Relaxed point defects in BiInSe (Pnma)

Each is one defect in a periodic cell, named by the atoms that it adds and removes. Nearby atoms may have rearranged, and its site needn't be the most stable one. Unless it was free, the lattice is the bulk crystal's, which may come from another functional.

Se in place of one In atom (Bi16In15Se17, charge -1), relaxed in r2SCAN:
48
Lattice="0 8.4624 -5.2477 0 -8.4624 -5.2477 -17.2428 0 0" pbc="T T T"
Bi -16.746 1.051 -9.55
Bi -8.15 1.062 -8.719
In -11.68 -1.127 -8.35
In -11.682 3.242 -8.342
Se -3.155 -3.195 -8.214
Se -3.192 1.061 -8.217
Se -14.216 -1.46 -7.68
Se -14.212 3.573 -7.653
In -5.628 -3.17 -7.233
In -5.66 1.06 -7.236
Se -14.493 1.058 -6.986
Bi -9.16 -5.28 -6.851
Bi -9.209 -1.059 -6.823
Bi -9.206 3.175 -6.82
Bi -0.603 -1.114 -6.329
Bi -0.612 3.224 -6.333
Bi -0.575 -5.29 -6.205
In -14.251 -7.404 -5.783
In -14.188 -3.294 -5.772
In -14.187 5.416 -5.754
Se -5.484 -5.295 -5.576
Se -5.462 -1.047 -5.555
Se -5.462 3.171 -5.558
Se -5.482 7.414 -5.578
Bi -16.292 1.057 -4.891
Se -11.554 1.055 -4.892
Se -11.706 5.259 -4.856
Se -11.715 -3.144 -4.85
Se -11.836 -7.401 -4.695
In -3.015 -5.275 -4.642
In -2.969 -1.017 -4.645
In -2.971 3.143 -4.642
In -3.017 7.395 -4.635
Bi -16.705 -3.151 -4.363
Bi -16.71 5.249 -4.357
Bi -8.106 -3.184 -3.482
Bi -8.166 1.063 -3.527
Bi -8.104 5.309 -3.482
In -11.565 -0.962 -3.225
In -11.564 3.076 -3.23
Se -3.153 -3.148 -2.972
Se -3.096 1.061 -2.939
Se -14.037 -0.99 -2.217
Se -14.037 3.104 -2.225
In -5.638 1.06 -2.059
In -5.625 -3.17 -1.991
Bi -9.157 -1.064 -1.602
Bi -0.58 -1.07 -0.948

Se in place of one In atom (Bi16In15Se17, charge -3), loosely relaxed in r2SCAN:
48
Lattice="0 8.4624 -5.2477 0 -8.4624 -5.2477 -17.2428 0 0" pbc="T T T"
Bi -16.514 1.043 -9.46
Bi -8.12 1.056 -8.841
In -11.724 -1.139 -8.535
Se -3.184 -3.155 -8.179
Se -3.193 1.058 -8.187
Se -14.133 3.274 -7.843
Se -14.155 -1.172 -7.742
In -5.691 1.057 -7.27
In -5.664 -3.165 -7.247
Bi -9.192 -5.277 -6.955
Bi -9.257 -1.057 -6.974
Bi -9.238 3.175 -6.979
Bi -0.431 -5.281 -6.07
Bi -0.497 -1.002 -6.071
Bi -0.558 3.113 -6.075
In -14.124 -3.099 -5.96
In -14.151 5.135 -6.004
In -14.129 -7.429 -5.876
Se -5.434 -5.296 -5.603
Se -5.563 -1.049 -5.563
Se -5.603 3.175 -5.574
Se -5.432 7.411 -5.607
Se -11.617 -3.08 -5.028
Se -11.437 1.064 -5.02
Se -11.666 5.196 -5.013
Se -11.663 -7.428 -4.949
Se -14.669 1.222 -4.898
In -3.035 -1.11 -4.709
In -3.083 3.244 -4.704
In -2.958 -5.294 -4.625
In -2.958 7.407 -4.621
Bi -16.502 -3.124 -4.27
Bi -16.513 5.209 -4.294
Bi -17.084 1.07 -3.974
Bi -8.096 -3.166 -3.587
Bi -8.212 1.063 -3.628
Bi -8.092 5.301 -3.577
In -11.594 -0.97 -3.358
In -11.588 3.087 -3.351
In -11.683 -5.225 -3.322
Se -3.196 1.063 -3.046
Se -3.178 -3.188 -2.948
Se -14.017 -1.082 -2.266
Se -14.004 3.166 -2.237
In -5.688 1.057 -2.118
In -5.663 -3.168 -2.018
Bi -9.198 -1.065 -1.707
Bi -0.438 -1.078 -0.832

Se in place of one In atom (Bi16In15Se17, charge -2, atomic moments summing to 0.6 μB), loosely relaxed in r2SCAN:
48
Lattice="0 8.4624 -5.2477 0 -8.4624 -5.2477 -17.2428 0 0" pbc="T T T"
In -2.969 -1.045 -9.846
Bi -16.575 1.065 -9.494
Bi -8.119 1.094 -8.786
In -11.708 -1.08 -8.519
Se -3.157 -3.166 -8.18
Se -3.187 1.068 -8.161
Se -14.199 -1.147 -7.756
Se -14.197 3.369 -7.814
In -5.644 -3.16 -7.234
In -5.677 1.081 -7.216
In -5.648 5.3 -7.198
Bi -9.192 -5.257 -6.912
Bi -9.246 -1.043 -6.943
Bi -9.267 3.213 -6.942
Bi -0.667 -1.094 -6.21
Bi -0.511 -5.304 -6.117
Bi -0.491 3.146 -6.139
In -14.182 -3.117 -5.996
In -14.156 5.221 -5.982
In -14.161 -7.388 -5.859
Se -5.444 -5.276 -5.576
Se -5.44 7.434 -5.568
Se -5.554 -1.046 -5.537
Se -5.496 3.183 -5.523
Se -14.532 0.585 -5.344
Se -11.691 -3.09 -5.046
Se -11.399 1.077 -4.997
Se -11.688 5.243 -4.969
Se -11.699 -7.368 -4.908
In -2.975 3.201 -4.654
In -2.982 -5.274 -4.583
In -3.063 -1.084 -4.622
Bi -16.572 -3.14 -4.367
Bi -16.531 5.255 -4.308
Bi -16.893 0.952 -4.214
Bi -8.179 1.087 -3.583
Bi -8.086 5.311 -3.552
Bi -8.07 -3.153 -3.548
In -11.595 -0.985 -3.361
In -11.731 -5.188 -3.274
In -11.574 3.11 -3.331
Se -3.125 1.064 -2.969
Se -3.163 -3.166 -2.898
Se -14.044 3.129 -2.332
Se -14.007 -1.032 -2.223
In -5.649 1.079 -2.071
Bi -9.203 -1.051 -1.689
Bi -0.478 -1.061 -0.858
